Relaxed crystal structures

V5Te6 (C2/m), relaxed in r2SCAN+rVV10:
{"group": "C2/m", "cell": {"a": 7.035, "b": 4.187, "c": 18.135, "beta": 97.44}, "sites": [["V", "2a", 0, 0, 0], ["V", "4i", 0.0577, 0, 0.172], ["V", "4i", 0.1174, 0, 0.345], ["Te", "4i", 0.2523, 0, 0.7427], ["Te", "4i", 0.3662, 0, 0.0859], ["Te", "4i", 0.4798, 0, 0.4204]]}

V3Te2Br4 (P-3m1), relaxed in r2SCAN+rVV10:
{"group": "P-3m1", "cell": {"a": 3.705, "c": 38.651}, "sites": [["V", "2c", 0, 0, 0.085], ["V", "2c", 0, 0, 0.2568], ["V", "2c", 0, 0, 0.4189], ["Te", "2d", "1/3", "2/3", 0.0417], ["Te", "2d", "1/3", "2/3", 0.8711], ["Br", "2d", "1/3", "2/3", 0.2176], ["Br", "2d", "1/3", "2/3", 0.7039], ["Br", "2d", "1/3", "2/3", 0.3797], ["Br", "2d", "1/3", "2/3", 0.5418]]}

V2Te3 (C2/m), relaxed in r2SCAN+rVV10:
{"group": "C2/m", "cell": {"a": 14.136, "b": 3.93, "c": 9.176, "beta": 105.66}, "sites": [["V", "2a", 0, 0, 0], ["V", "2d", 0, 0.5, 0.5], ["V", "4i", 0.1522, 0, 0.8014], ["Te", "4i", 0.6446, 0, 0.0222], ["Te", "4i", 0.3032, 0, 0.3679], ["Te", "4i", 0.0415, 0, 0.3132]]}

V7Te10 (C2/m), relaxed in r2SCAN+rVV10:
{"group": "C2/m", "cell": {"a": 14.042, "b": 3.948, "c": 14.939, "beta": 93.06}, "sites": [["V", "2c", 0, 0, 0.5], ["V", "4i", 0.6038, 0, 0.7964], ["V", "4i", 0.8008, 0, 0.9135], ["V", "4i", 0.5905, 0, 0.3218], ["Te", "4i", 0.2439, 0, 0.7846], ["Te", "4i", 0.0367, 0, 0.1918], ["Te", "4i", 0.6226, 0, 0.9804], ["Te", "4i", 0.4196, 0, 0.3894], ["Te", "4i", 0.8297, 0, 0.5781]]}

V7Te10 (P-1), relaxed in r2SCAN+rVV10:
{"group": "P-1", "cell": {"a": 6.819, "b": 10.532, "c": 7.389, "alpha": 113.96, "beta": 61.2, "gamma": 109.53}, "sites": [["V", "1h", 0.5, 0.5, 0.5], ["V", "2i", 0.1074, 0.2041, 0.0015], ["V", "2i", 0.9203, 0.2959, 0.5059], ["V", "2i", 0.2676, 0.0951, 0.49], ["Te", "2i", 0.1519, 0.8447, 0.222], ["Te", "2i", 0.3545, 0.2507, 0.2332], ["Te", "2i", 0.5293, 0.6618, 0.2734], ["Te", "2i", 0.7288, 0.0498, 0.2628], ["Te", "2i", 0.936, 0.4462, 0.257]]}

V7Te10 (C2/m), relaxed in r2SCAN+rVV10:
{"group": "C2/m", "cell": {"a": 34.356, "b": 4.114, "c": 5.811, "beta": 91.01}, "sites": [["V", "2c", 0, 0, 0.5], ["V", "4i", 0.5971, 0, -0.0191], ["V", "4i", 0.1967, 0, -0.0032], ["V", "4i", 0.196, 0, 0.4903], ["Te", "4i", 0.5254, 0, 0.2019], ["Te", "4i", 0.0694, 0, 0.7082], ["Te", "4i", 0.126, 0, 0.2555], ["Te", "4i", 0.7331, 0, 0.2494], ["Te", "4i", 0.6642, 0, 0.7391]]}
